Relaxed point defects in Ga2MoO6 (P42/mnm)

Each is one defect in a periodic cell, named by the atoms that it adds and removes. Nearby atoms may have rearranged, and its site needn't be the most stable one. Unless it was free, the lattice is the bulk crystal's, which may come from another functional.

Ga in place of one Mo atom (Ga21Mo9O60, charge -3), loosely relaxed in r2SCAN:
90
Lattice="4.58 0 -8.8531 9.1599 4.58 0 4.58 -9.1599 0" pbc="T T T"
O 7.798 -5.921 -8.85
O 12.378 -5.93 -8.85
Mo 13.755 -4.604 -8.85
O 15.104 -3.232 -8.846
O 8.246 -8.25 -7.355
Ga 11.387 -6.899 -7.435
O 14.62 -5.474 -7.414
O 10.033 -5.421 -7.426
O 12.84 -3.684 -7.422
O 8.222 -3.626 -7.432
Ga 16.1 -2.359 -7.402
Ga 11.451 -2.296 -7.402
Ga 6.809 -2.208 -7.421
O 5.497 -0.907 -7.353
O 10.069 -0.899 -7.439
O 14.68 -0.946 -7.425
O 12.877 0.839 -7.427
O 8.283 0.901 -7.424
Ga 11.511 2.312 -7.436
Ga 4.577 0.003 -5.98
O 12.33 -5.977 -5.878
Ga 13.71 -4.595 -5.868
Ga 9.149 -4.544 -5.873
O 10.549 -3.18 -5.859
O 12.347 -1.421 -5.862
Ga 9.213 0.023 -5.883
Ga 13.74 -0.048 -5.875
O 10.577 1.404 -5.896
O 7.767 -5.937 -5.813
O 5.974 -3.21 -5.82
O 15.106 -3.195 -5.81
O 7.805 -1.381 -5.814
O 5.986 1.411 -5.823
O 12.334 3.161 -5.84
Mo 6.858 -2.268 -4.462
O 8.253 -8.234 -4.435
Mo 6.875 -6.894 -4.435
O 5.503 -5.497 -4.414
O 10.072 -5.501 -4.423
O 8.227 -3.655 -4.418
O 12.811 -3.67 -4.412
Mo 11.466 -2.311 -4.393
O 5.512 -0.911 -4.443
O 10.097 -0.924 -4.437
O 8.253 0.923 -4.432
O 12.821 0.917 -4.441
Mo 6.873 2.291 -4.428
Mo 11.45 2.315 -4.42
O 10.071 3.654 -4.42
O 5.99 -7.741 -3.015
O 7.747 -5.983 -2.96
O 12.337 -5.991 -3.032
Ga 9.112 -4.602 -2.972
Ga 4.584 -4.532 -2.98
O 5.978 -3.159 -2.993
O 10.519 -3.199 -3.041
O 3.218 -1.384 -3.045
O 7.775 -1.399 -2.996
O 12.35 -1.37 -3.035
Ga 4.616 0.016 -2.987
Ga 9.175 -0.035 -2.982
O 5.995 1.397 -2.978
O 10.557 1.358 -3.042
Ga 13.747 -4.582 -2.875
O 12.825 -3.672 -1.502
Ga 6.873 -2.283 -1.453
Ga 2.223 -2.222 -1.453
O 10.077 3.67 -1.501
Ga 6.812 -6.892 -1.42
O 10.041 -5.481 -1.432
O 5.447 -5.419 -1.427
O 8.255 -3.681 -1.416
O 3.645 -3.633 -1.43
Ga 11.514 -2.371 -1.434
O 10.102 -0.953 -1.422
O 5.483 -0.896 -1.433
O 8.291 0.842 -1.428
O 3.704 0.895 -1.441
Ga 6.935 2.319 -1.42
O 5.96 -7.752 -0.002
Mo 4.546 -4.554 0.001
O 5.935 -3.195 -0.002
O 7.809 -1.384 0
O 3.219 -1.348 -0.009
Ga 0.002 0 -0.001
Mo 4.567 0.025 -0.005
Mo 9.197 -0.026 -0.003
O 5.945 1.349 -0.006
O 10.525 1.341 -0.004
O 7.783 3.172 -0.001

Ga in place of one Mo atom (Ga21Mo9O60, charge -2, atomic moments summing to 0.8 μB), relaxed in r2SCAN:
90
Lattice="4.58 0 -8.8531 9.1599 4.58 0 4.58 -9.1599 0" pbc="T T T"
Mo 13.75 -4.597 -8.852
O 12.366 3.184 -8.851
O 15.112 -3.232 -8.849
O 8.255 -8.25 -7.364
Ga 11.406 -6.885 -7.423
O 14.626 -5.478 -7.421
O 10.041 -5.436 -7.432
O 12.846 -3.685 -7.425
O 8.232 -3.636 -7.435
Ga 11.452 -2.297 -7.4
Ga 16.089 -2.343 -7.407
Ga 6.821 -2.225 -7.418
O 5.491 -0.906 -7.363
O 10.063 -0.897 -7.438
O 14.671 -0.936 -7.426
O 8.276 0.905 -7.429
O 12.869 0.855 -7.43
Ga 11.491 2.3 -7.416
Ga 4.577 0.001 -5.957
O 12.335 -5.974 -5.871
Ga 9.158 -4.55 -5.874
Ga 13.718 -4.594 -5.869
O 10.552 -3.182 -5.86
O 12.344 -1.415 -5.863
Ga 9.203 0.02 -5.879
Ga 13.732 -0.039 -5.875
O 10.57 1.398 -5.882
O 7.772 -5.944 -5.821
O 5.97 -3.205 -5.825
O 15.114 -3.196 -5.822
O 7.795 -1.379 -5.821
O 5.986 1.407 -5.831
O 12.334 3.165 -5.841
Mo 6.859 -2.273 -4.457
O 8.249 -8.234 -4.435
Mo 6.875 -6.889 -4.441
O 5.504 -5.499 -4.421
O 10.076 -5.503 -4.425
O 8.23 -3.652 -4.422
O 12.815 -3.665 -4.416
Mo 11.465 -2.306 -4.398
O 5.509 -0.914 -4.439
O 10.094 -0.927 -4.433
O 8.248 0.924 -4.43
O 12.82 0.92 -4.434
Mo 6.873 2.29 -4.428
Mo 11.45 2.31 -4.414
O 10.075 3.654 -4.42
O 5.989 -7.744 -3.014
O 7.754 -5.977 -2.973
O 12.337 -5.987 -3.024
Ga 9.122 -4.599 -2.976
Ga 4.592 -4.54 -2.981
O 5.98 -3.165 -2.992
O 10.529 -3.2 -3.035
O 3.21 -1.384 -3.033
O 7.772 -1.396 -2.995
O 12.354 -1.374 -3.03
Ga 4.607 0.015 -2.986
Ga 9.167 -0.029 -2.981
O 5.989 1.394 -2.984
O 10.552 1.365 -3.034
Ga 13.746 -4.581 -2.898
O 12.832 -3.674 -1.493
Ga 6.873 -2.283 -1.455
O 10.068 3.67 -1.491
Ga 6.832 -6.88 -1.44
O 10.047 -5.485 -1.426
O 5.455 -5.435 -1.425
O 8.261 -3.682 -1.417
O 3.653 -3.644 -1.429
Ga 11.502 -2.354 -1.437
Ga 2.235 -2.237 -1.448
O 5.478 -0.895 -1.43
O 10.092 -0.943 -1.42
O 3.698 0.899 -1.434
O 8.283 0.856 -1.423
Ga 6.915 2.305 -1.432
O 5.957 -7.764 -0.005
O 3.22 -5.928 0
O 7.793 -5.935 -0.001
Mo 4.552 -4.553 0
O 5.938 -3.199 -0.002
O 7.806 -1.381 0
O 3.212 -1.348 -0.006
Ga 0.002 0 -0.001
Mo 4.573 0.017 -0.003
Mo 9.191 -0.026 -0.001
O 10.524 1.349 -0.002
O 5.95 1.355 -0.001

Mo in place of one O atom (Ga20Mo11O59, charge +2), loosely relaxed in r2SCAN:
90
Lattice="4.58 0 -8.8531 9.1599 4.58 0 4.58 -9.1599 0" pbc="T T T"
Mo 9.236 -0.09 -8.85
Mo 13.877 4.117 -8.852
O 12.4 -1.342 -8.848
O 10.553 1.327 -8.844
O 15.004 1.578 -8.841
O 12.286 3.258 -8.828
O 8.498 -8.141 -7.567
O 14.548 -5.556 -7.46
O 14.656 -0.838 -7.472
O 9.921 -5.507 -7.36
O 12.841 -3.686 -7.442
O 8.261 -3.647 -7.423
Ga 6.95 -2.301 -7.368
Ga 15.961 -2.32 -7.404
Ga 11.548 -2.246 -7.362
O 10.092 -0.965 -7.424
O 8.338 0.832 -7.421
O 12.828 0.927 -7.416
O 5.535 -0.855 -7.306
Ga 11.365 2.222 -7.346
Ga 11.693 -6.933 -7.238
O 7.708 -5.99 -5.908
Ga 9.082 -4.582 -5.854
Ga 13.751 -4.558 -5.866
O 5.989 -3.174 -5.867
O 15.149 -3.232 -5.921
Ga 13.738 0.046 -5.885
Ga 4.542 0.094 -5.859
O 12.289 3.252 -5.886
O 12.371 -5.917 -5.821
O 10.547 -3.197 -5.841
O 7.778 -1.388 -5.839
O 12.371 -1.372 -5.831
Ga 9.148 -0.031 -5.838
O 6.018 1.391 -5.766
O 10.537 1.361 -5.814
Mo 11.421 -2.292 -4.451
O 5.477 -0.935 -4.453
O 12.822 0.973 -4.451
O 8.249 -8.194 -4.421
Mo 6.846 -6.826 -4.446
Mo 11.442 -6.847 -4.385
O 5.487 -5.489 -4.446
O 10.062 -5.509 -4.426
O 8.221 -3.652 -4.419
O 12.813 -3.632 -4.435
Mo 6.822 -2.299 -4.415
O 10.076 -0.939 -4.405
O 8.256 0.983 -4.409
Mo 11.434 2.347 -4.428
O 10.059 3.655 -4.406
O 5.972 -7.792 -3.116
O 7.765 -5.942 -3.016
Ga 4.482 -4.574 -3.017
Ga 9.161 -4.566 -2.986
Ga 13.674 -4.518 -2.986
O 5.983 -3.187 -3.006
O 10.579 -3.233 -2.965
O 3.197 -1.382 -3.011
O 7.788 -1.353 -3.029
O 12.29 -1.405 -3.001
Ga 4.6 -0.018 -3.002
Ga 9.168 0.044 -2.978
O 5.98 1.361 -2.981
O 10.568 1.404 -3.003
O 12.291 -5.908 -2.907
Ga 7.067 -6.986 -1.597
O 5.324 -5.504 -1.511
Ga 2.339 -2.323 -1.476
Ga 11.389 -2.306 -1.481
Ga 6.992 -2.231 -1.499
Ga 6.8 2.245 -1.471
O 10.116 3.711 -1.543
O 9.954 -5.557 -1.391
O 8.267 -3.688 -1.428
O 3.675 -3.64 -1.448
O 5.516 -0.967 -1.42
O 10.073 -0.841 -1.385
O 3.761 0.827 -1.433
O 8.259 0.925 -1.419
O 13.071 -3.571 -1.285
Mo 5.009 -6.869 -0.002
O 3.206 -6.004 -0.013
O 7.583 -6.003 -0.002
Mo 9.142 -4.596 0
Mo 4.695 -4.359 -0.013
O 10.53 -3.282 -0.015
O 6.085 -3.237 -0.006
O 3.2 -1.344 -0.006
Mo 9.149 0.048 -0.001

Mo in place of one O atom (Ga20Mo11O59, charge +4), loosely relaxed in r2SCAN:
90
Lattice="4.58 0 -8.8531 9.1599 4.58 0 4.58 -9.1599 0" pbc="T T T"
O 7.787 -1.401 -8.829
Mo 13.715 -0.02 -8.837
O 10.478 1.351 -8.813
O 15.073 1.36 -8.828
O 12.424 3.248 -8.764
Ga 11.603 -6.742 -7.663
O 10.067 -5.554 -7.46
O 14.678 -5.43 -7.52
O 8.274 -3.694 -7.46
O 12.897 -3.592 -7.517
Ga 16.092 -2.292 -7.458
O 8.345 -8.224 -7.356
Ga 6.806 -2.261 -7.406
Ga 11.432 -2.285 -7.436
O 10.026 -0.904 -7.412
O 14.646 -0.926 -7.436
O 8.158 0.866 -7.417
O 12.811 0.874 -7.413
Ga 11.406 2.269 -7.407
O 5.496 -0.825 -7.339
O 12.47 -5.836 -6.283
Ga 9.258 -4.622 -5.963
Ga 13.871 -4.44 -5.992
O 7.8 -5.915 -5.882
O 10.544 -3.203 -5.873
Ga 4.319 -0.273 -5.936
Ga 9.044 -0.023 -5.933
Ga 13.72 -0.02 -5.931
O 10.451 1.324 -5.858
O 5.925 -3.177 -5.814
O 15.247 -3.184 -5.845
O 7.759 -1.441 -5.836
O 12.363 -1.446 -5.823
O 12.137 3.105 -5.799
O 8.508 -8.101 -4.503
Mo 6.895 -6.719 -4.485
Mo 12.237 -6.095 -4.465
O 10.236 -5.74 -4.5
O 5.52 -5.481 -4.452
O 12.694 -3.907 -4.461
O 8.299 -3.722 -4.459
Mo 11.353 -2.235 -4.456
O 5.595 -0.697 -4.466
O 7.987 1.053 -4.483
Mo 5.997 1.401 -4.454
Mo 6.958 -2.422 -4.445
O 10.008 -0.904 -4.432
O 12.734 0.845 -4.432
Mo 11.317 2.052 -4.404
O 9.789 3.477 -4.448
O 6.08 -7.783 -3.097
O 7.826 -5.957 -3.071
O 5.93 -3.168 -3.072
O 10.566 -3.208 -3.052
O 3.032 -1.457 -3.065
O 12.36 -1.441 -3.077
Ga 4.569 -4.6 -2.954
Ga 9.239 -4.611 -2.964
O 7.726 -1.409 -3.035
O 10.438 1.337 -2.96
Ga 13.868 -4.463 -2.931
Ga 4.389 -0.201 -2.909
Ga 9.057 -0.047 -2.921
O 12.469 -5.88 -2.652
O 5.846 1.264 -2.684
Ga 6.868 -6.866 -1.528
O 5.47 -5.482 -1.473
O 10.112 -5.439 -1.469
O 3.662 -3.697 -1.458
O 8.311 -3.635 -1.504
Ga 6.867 -2.32 -1.455
Ga 11.449 -2.247 -1.483
O 12.887 -3.609 -1.393
Ga 2.272 -2.32 -1.4
O 5.415 -0.98 -1.406
O 10.034 -0.906 -1.436
O 3.622 0.836 -1.415
O 8.236 0.871 -1.406
O 10.123 3.708 -1.351
Ga 6.883 2.314 -1.334
O 7.859 -5.884 -0.213
Mo 9.215 -4.504 -0.054
Mo 4.601 -9.112 -0.029
O 5.964 -7.76 -0.03
O 3.219 -5.922 -0.036
Mo 4.561 -4.565 -0.017
O 5.957 -3.252 -0.016
O 10.59 -3.195 -0.046
O 7.759 -1.35 -0.017
Mo 4.556 -0.039 -0.007

Mo in place of one O atom (Ga20Mo11O59, charge +6), loosely relaxed in r2SCAN:
90
Lattice="4.58 0 -8.8531 9.1599 4.58 0 4.58 -9.1599 0" pbc="T T T"
Mo 9.14 -0.007 -8.841
Mo 13.706 -0.017 -8.812
O 10.491 1.366 -8.824
O 15.063 1.367 -8.811
O 12.451 3.27 -8.7
Ga 11.578 -6.712 -7.676
O 10.075 -5.545 -7.463
O 14.67 -5.433 -7.49
O 8.277 -3.682 -7.479
O 12.92 -3.599 -7.496
Ga 16.112 -2.27 -7.461
O 10.034 -0.924 -7.464
O 8.158 0.894 -7.459
O 8.363 -8.201 -7.358
Ga 11.446 -2.317 -7.444
Ga 6.822 -2.244 -7.419
O 14.647 -0.917 -7.426
O 12.79 0.876 -7.405
Ga 11.383 2.277 -7.39
O 5.519 -0.8 -7.333
O 12.439 -5.832 -6.248
Ga 9.239 -4.594 -6.006
Ga 13.916 -4.421 -5.99
Ga 4.276 -0.301 -5.994
Ga 9.034 -0.076 -5.959
O 7.822 -5.901 -5.879
O 10.553 -3.224 -5.87
Ga 13.701 -0.013 -5.935
O 10.384 1.299 -5.885
O 5.917 -3.165 -5.805
O 15.279 -3.162 -5.842
O 12.358 -1.456 -5.829
O 7.745 -1.435 -5.841
O 12.118 3.081 -5.761
O 7.842 1.103 -4.6
O 8.519 -8.118 -4.518
Mo 6.879 -6.666 -4.493
Mo 12.246 -6.084 -4.479
O 10.272 -5.852 -4.532
O 5.514 -5.459 -4.451
O 12.729 -3.896 -4.465
O 8.31 -3.729 -4.456
Mo 11.364 -2.245 -4.461
O 5.557 -0.681 -4.458
O 9.783 3.479 -4.463
Mo 6.97 -2.459 -4.447
O 10 -0.907 -4.44
O 12.699 0.818 -4.435
Mo 11.262 1.975 -4.428
Mo 5.891 1.32 -4.26
O 6.121 -7.767 -3.115
O 7.872 -5.942 -3.089
O 5.919 -3.158 -3.083
O 10.567 -3.229 -3.062
O 2.931 -1.531 -3.051
O 12.357 -1.453 -3.079
O 7.717 -1.397 -3.046
O 10.379 1.309 -2.976
Ga 4.552 -4.601 -2.946
Ga 9.215 -4.567 -2.907
Ga 13.915 -4.434 -2.934
Ga 4.265 -0.355 -2.882
Ga 9.118 -0.158 -2.853
O 12.492 -5.855 -2.706
O 5.93 1.338 -2.593
Ga 6.928 -6.846 -1.55
O 5.491 -5.478 -1.485
O 10.155 -5.436 -1.455
O 3.647 -3.697 -1.463
O 8.305 -3.613 -1.465
Ga 6.842 -2.279 -1.455
Ga 11.469 -2.27 -1.475
O 5.402 -0.956 -1.461
O 3.656 0.829 -1.489
O 12.902 -3.614 -1.405
Ga 2.23 -2.34 -1.39
O 10.057 -0.935 -1.392
O 8.253 0.886 -1.409
O 10.101 3.708 -1.357
Ga 6.996 2.394 -1.247
O 7.883 -5.888 -0.205
O 5.992 -7.748 -0.065
Mo 4.646 -9.068 -0.027
O 3.238 -5.925 -0.039
Mo 4.565 -4.557 -0.046
Mo 9.229 -4.49 -0.048
O 5.962 -3.248 -0.028
O 10.609 -3.203 -0.029
O 3.206 -1.374 -0.002
O 7.758 -1.342 -0.014

Mo in place of one O atom (Ga20Mo11O59, charge +8), loosely relaxed in r2SCAN:
90
Lattice="4.58 0 -8.8531 9.1599 4.58 0 4.58 -9.1599 0" pbc="T T T"
O 7.736 -1.335 -8.821
Mo 9.211 -0.02 -8.837
Mo 13.661 0.072 -8.848
O 15.042 1.45 -8.772
O 12.478 3.245 -8.806
O 8.431 -8.319 -7.471
Ga 11.478 -6.886 -7.526
O 10.075 -5.548 -7.506
O 14.677 -5.479 -7.517
O 12.94 -3.611 -7.474
Ga 11.478 -2.338 -7.464
Ga 15.976 -2.198 -7.498
O 14.598 -0.895 -7.455
O 8.3 0.922 -7.506
O 8.356 -3.73 -7.415
Ga 7.058 -2.406 -7.437
O 10.015 -0.993 -7.447
O 12.807 0.878 -7.401
Ga 11.412 2.277 -7.436
O 12.43 -5.876 -6.152
Ga 9.269 -4.678 -6.01
Ga 13.885 -4.498 -5.993
Ga 9.126 -0.105 -5.969
Ga 7.867 -8.959 -5.88
O 7.812 -6.013 -5.879
O 10.576 -3.255 -5.905
O 15.402 -3.325 -5.905
O 6.031 -3.215 -5.907
Ga 13.67 -0.078 -5.946
O 10.528 1.229 -5.914
O 6.101 1.39 -5.891
O 12.372 -1.487 -5.812
O 7.456 -1.162 -5.822
O 12.208 3.03 -5.829
Mo 6.393 0.276 -4.56
Mo 11.939 -6.186 -4.467
O 5.557 -5.482 -4.473
O 10.266 -5.497 -4.451
O 12.693 -4.011 -4.476
O 8.321 -3.702 -4.465
Mo 11.347 -2.323 -4.494
O 9.974 -1.018 -4.477
O 8.239 1.02 -4.507
O 9.838 3.415 -4.524
Mo 6.861 -2.677 -4.405
O 5.303 -1.128 -4.406
O 12.811 0.839 -4.443
Mo 11.307 1.961 -4.437
O 8.44 -8.177 -4.336
Mo 6.974 -6.617 -4.342
O 7.534 -1.227 -3.206
O 6.202 1.395 -3.161
O 6.089 -7.758 -3.13
Ga 13.996 -4.57 -3.079
O 12.323 -1.464 -3.091
O 7.87 -5.864 -3.008
O 5.992 -3.303 -2.989
O 10.584 -3.187 -3.01
O 2.913 -1.498 -3.046
O 10.5 1.253 -2.978
Ga 4.453 -4.68 -2.948
Ga 9.33 -4.569 -2.882
Ga 4.09 -0.151 -2.851
Ga 9.142 -0.125 -2.949
O 12.488 -5.873 -2.791
O 12.858 -3.566 -1.573
O 5.476 -5.548 -1.496
O 8.321 -3.601 -1.473
Ga 11.373 -2.181 -1.475
O 5.333 -0.904 -1.535
O 8.279 0.901 -1.47
Ga 6.885 -6.893 -1.421
O 10.109 -5.531 -1.435
O 3.658 -3.699 -1.425
Ga 2.243 -2.309 -1.389
Ga 6.836 -2.212 -1.448
O 9.996 -0.893 -1.421
O 3.653 0.936 -1.405
Ga 6.906 2.291 -1.409
O 10.064 3.716 -1.42
Mo 13.604 -4.423 -0.249
O 7.79 -5.884 -0.07
Mo 4.631 -4.612 -0.082
O 5.974 -3.253 -0.065
O 10.608 -3.244 -0.053
O 5.944 -7.871 -0.006
O 3.226 -5.935 -0.04
Mo 9.162 -4.539 -0.044
O 7.712 -1.291 -0.028
O 6.005 1.297 -0.034

Mo in place of one O atom (Ga20Mo11O59, charge +3, atomic moments summing to 0.9 μB), loosely relaxed in r2SCAN:
90
Lattice="4.58 0 -8.8531 9.1599 4.58 0 4.58 -9.1599 0" pbc="T T T"
Mo 9.212 -0.109 -8.844
O 10.515 1.318 -8.838
O 14.988 1.57 -8.84
O 12.255 3.23 -8.825
Mo 13.827 4.115 -8.846
O 8.476 -8.132 -7.555
O 14.527 -5.554 -7.464
O 14.638 -0.839 -7.467
O 8.272 -3.68 -7.423
O 12.828 -3.711 -7.442
Ga 6.943 -2.323 -7.371
Ga 11.539 -2.258 -7.368
Ga 15.935 -2.292 -7.395
O 10.079 -0.966 -7.434
O 8.289 0.83 -7.425
O 12.806 0.919 -7.423
O 9.98 -5.573 -7.342
O 5.542 -0.831 -7.322
Ga 11.332 2.204 -7.337
Ga 11.776 -6.836 -7.18
O 7.725 -5.982 -5.905
Ga 9.131 -4.594 -5.859
O 5.981 -3.169 -5.87
O 15.145 -3.223 -5.921
O 7.773 -1.393 -5.851
O 12.373 -1.37 -5.851
Ga 4.581 0.113 -5.859
Ga 13.737 0.061 -5.888
O 12.296 3.235 -5.886
Ga 13.759 -4.547 -5.841
O 10.567 -3.209 -5.841
Ga 9.127 -0.022 -5.839
O 6.061 1.439 -5.822
O 10.508 1.366 -5.808
O 12.417 -5.895 -5.743
Mo 6.85 -6.829 -4.476
O 5.49 -5.507 -4.461
Mo 11.443 -2.262 -4.469
O 5.492 -0.918 -4.451
O 8.246 -8.2 -4.433
O 10.082 -5.515 -4.424
O 8.233 -3.641 -4.447
O 12.846 -3.593 -4.41
Mo 6.838 -2.299 -4.418
O 10.081 -0.937 -4.417
O 8.229 0.959 -4.395
O 12.817 0.957 -4.448
Mo 11.447 2.352 -4.438
O 10.1 3.691 -4.384
Mo 6.858 2.301 -4.328
O 7.811 -5.902 -3.084
O 6.035 -7.748 -3.031
Ga 4.508 -4.59 -3.023
Ga 9.184 -4.53 -3.008
Ga 13.72 -4.481 -2.977
O 5.983 -3.192 -3.011
O 10.574 -3.223 -2.972
O 3.197 -1.413 -2.995
O 7.799 -1.366 -3.023
O 12.286 -1.399 -2.999
Ga 4.567 -0.041 -3.001
Ga 9.176 0.04 -2.977
O 5.953 1.363 -2.98
O 10.555 1.408 -3.003
O 12.315 -5.908 -2.923
Ga 7.172 -6.886 -1.653
O 5.381 -5.565 -1.536
O 3.684 -3.678 -1.45
Ga 2.324 -2.351 -1.478
Ga 11.364 -2.298 -1.509
Ga 6.977 -2.233 -1.51
O 10.123 3.738 -1.513
O 9.947 -5.561 -1.386
O 8.247 -3.714 -1.418
O 5.5 -0.956 -1.419
O 10.056 -0.846 -1.384
O 3.717 0.815 -1.44
O 8.232 0.924 -1.418
Ga 6.776 2.231 -1.45
O 13.052 -3.566 -1.289
Mo 4.939 -6.841 -0.003
O 7.52 -6.084 -0.002
O 3.16 -6.01 -0.018
Mo 9.18 -4.552 -0.002
Mo 4.689 -4.373 -0.014
O 6.077 -3.256 -0.013
O 10.521 -3.278 -0.015
O 3.218 -1.387 -0.007
O 7.807 -1.358 -0.001
Mo 9.119 0.043 -0.003

Mo in place of one O atom (Ga20Mo11O59, charge +5, atomic moments summing to 0.9 μB), loosely relaxed in r2SCAN:
90
Lattice="4.58 0 -8.8531 9.1599 4.58 0 4.58 -9.1599 0" pbc="T T T"
O 7.787 -1.394 -8.84
Mo 13.719 -0.03 -8.832
O 10.479 1.356 -8.819
O 15.071 1.357 -8.821
O 12.433 3.258 -8.741
Ga 11.59 -6.739 -7.668
O 10.073 -5.553 -7.461
O 14.675 -5.434 -7.508
O 8.277 -3.691 -7.466
O 12.907 -3.602 -7.5
Ga 16.105 -2.284 -7.46
O 8.357 -8.216 -7.358
Ga 6.812 -2.259 -7.411
Ga 11.441 -2.303 -7.438
O 10.028 -0.912 -7.437
O 14.645 -0.922 -7.431
O 8.152 0.874 -7.433
O 12.799 0.873 -7.415
Ga 11.395 2.264 -7.402
O 5.507 -0.819 -7.341
O 12.457 -5.857 -6.26
Ga 9.259 -4.614 -5.977
Ga 13.897 -4.43 -5.995
Ga 4.299 -0.297 -5.969
O 7.815 -5.908 -5.883
O 10.547 -3.21 -5.87
Ga 9.038 -0.038 -5.947
Ga 13.706 -0.013 -5.937
O 10.422 1.314 -5.866
O 5.921 -3.171 -5.81
O 15.265 -3.173 -5.845
O 7.757 -1.435 -5.834
O 12.358 -1.449 -5.824
O 12.125 3.094 -5.786
O 8.507 -8.114 -4.516
Mo 6.887 -6.685 -4.491
Mo 12.255 -6.074 -4.465
O 10.257 -5.776 -4.494
O 5.517 -5.468 -4.455
O 12.715 -3.9 -4.465
O 8.308 -3.728 -4.456
Mo 11.345 -2.226 -4.456
O 5.573 -0.697 -4.47
O 7.943 1.07 -4.494
O 9.797 3.484 -4.453
Mo 6.972 -2.443 -4.446
O 9.999 -0.899 -4.433
O 12.721 0.834 -4.433
Mo 5.944 1.357 -4.372
Mo 11.3 2.019 -4.412
O 6.103 -7.771 -3.108
O 7.847 -5.95 -3.08
O 5.927 -3.165 -3.076
O 10.567 -3.215 -3.055
O 2.995 -1.486 -3.061
O 12.358 -1.444 -3.079
O 7.72 -1.405 -3.039
O 10.416 1.328 -2.966
Ga 4.563 -4.598 -2.949
Ga 9.239 -4.6 -2.94
Ga 13.9 -4.44 -2.933
Ga 4.331 -0.253 -2.9
Ga 9.055 -0.066 -2.899
O 12.48 -5.868 -2.677
O 5.877 1.299 -2.648
Ga 6.893 -6.854 -1.537
O 5.479 -5.479 -1.479
O 10.133 -5.44 -1.456
O 3.656 -3.696 -1.459
O 8.309 -3.63 -1.487
Ga 6.855 -2.304 -1.456
Ga 11.455 -2.257 -1.481
O 12.896 -3.612 -1.405
Ga 2.25 -2.331 -1.396
O 5.403 -0.97 -1.434
O 10.034 -0.913 -1.427
O 3.63 0.835 -1.445
O 8.235 0.884 -1.401
O 10.115 3.708 -1.359
Ga 6.928 2.346 -1.297
O 7.865 -5.886 -0.204
Mo 9.217 -4.499 -0.052
Mo 4.616 -9.096 -0.032
O 5.973 -7.755 -0.048
O 3.224 -5.923 -0.04
Mo 4.563 -4.562 -0.028
O 5.959 -3.25 -0.021
O 10.595 -3.194 -0.038
O 7.759 -1.353 -0.015
Mo 4.56 -0.034 -0.003

Mo in place of one Ga atom (Ga19Mo11O60, charge +3), loosely relaxed in r2SCAN:
90
Lattice="4.58 0 -8.8531 9.1599 4.58 0 4.58 -9.1599 0" pbc="T T T"
O 10.503 -7.833 -8.838
Mo 9.186 -4.603 -8.85
O 7.782 -1.353 -8.817
Mo 9.17 0 -8.823
Mo 13.73 0.008 -8.843
O 10.522 1.367 -8.82
O 15.095 1.388 -8.849
O 12.403 3.253 -8.834
O 12.818 0.931 -7.451
O 8.277 -8.269 -7.372
Ga 11.466 -6.901 -7.409
O 10.077 -5.508 -7.446
O 14.633 -5.462 -7.426
O 8.283 -3.712 -7.43
O 12.842 -3.689 -7.427
Ga 6.893 -2.331 -7.399
Ga 11.454 -2.289 -7.411
Ga 16.012 -2.274 -7.423
O 5.466 -0.892 -7.361
O 10.064 -0.903 -7.417
O 14.623 -0.871 -7.434
O 8.273 0.886 -7.407
Ga 11.433 2.328 -7.391
O 12.324 -6.018 -5.852
Ga 9.23 -4.627 -5.91
Ga 13.751 -4.569 -5.9
Mo 4.601 -0.007 -5.871
Ga 9.155 -0.023 -5.874
Ga 13.668 0.054 -5.907
O 5.961 1.36 -5.883
O 12.364 3.217 -5.871
O 7.769 -5.954 -5.844
O 5.978 -3.217 -5.835
O 10.552 -3.188 -5.844
O 15.13 -3.151 -5.838
O 7.768 -1.429 -5.823
O 12.344 -1.382 -5.846
O 10.568 1.419 -5.834
O 8.257 -8.246 -4.525
Mo 6.771 -6.726 -4.451
O 12.816 -3.662 -4.451
O 5.48 -0.92 -4.515
O 10.086 3.652 -4.454
O 5.464 -5.457 -4.429
O 10.123 -5.527 -4.438
O 8.285 -3.717 -4.418
Mo 6.988 -2.442 -4.43
Mo 11.439 -2.28 -4.436
O 10.075 -0.912 -4.413
O 8.238 0.929 -4.43
O 12.788 0.948 -4.429
Mo 11.364 2.223 -4.354
Mo 6.972 2.354 -4.348
O 5.955 1.365 -3.053
O 6.012 -7.758 -3.019
O 7.788 -5.983 -3.044
O 12.383 -5.956 -2.967
Ga 13.791 -4.519 -3.046
O 5.956 -3.185 -3.031
O 10.559 -3.191 -3.003
O 3.196 -1.367 -3.023
O 7.725 -1.416 -3.026
O 12.345 -1.391 -3.014
Ga 9.1 -0.036 -2.963
O 10.529 1.401 -2.97
Ga 9.246 -4.644 -2.944
Ga 4.523 -4.541 -2.946
Ga 4.564 0.005 -2.914
Ga 6.888 -6.868 -1.455
Ga 11.403 -2.239 -1.457
O 5.475 -5.485 -1.437
O 10.086 -5.512 -1.404
O 3.675 -3.685 -1.414
O 8.268 -3.708 -1.435
O 12.841 -3.659 -1.445
Ga 2.352 -2.286 -1.408
Ga 6.852 -2.291 -1.446
O 5.466 -0.901 -1.408
O 10.029 -0.866 -1.44
O 3.679 0.9 -1.404
O 8.238 0.906 -1.436
Ga 6.838 2.237 -1.415
O 10.076 3.679 -1.44
Mo 13.726 -4.573 -0.141
O 3.217 -5.963 -0.005
O 7.79 -5.956 -0.006
Mo 9.134 -4.567 -0.005
O 5.953 -3.23 -0.004
O 10.527 -3.212 -0.009
O 7.797 -1.367 -0.008
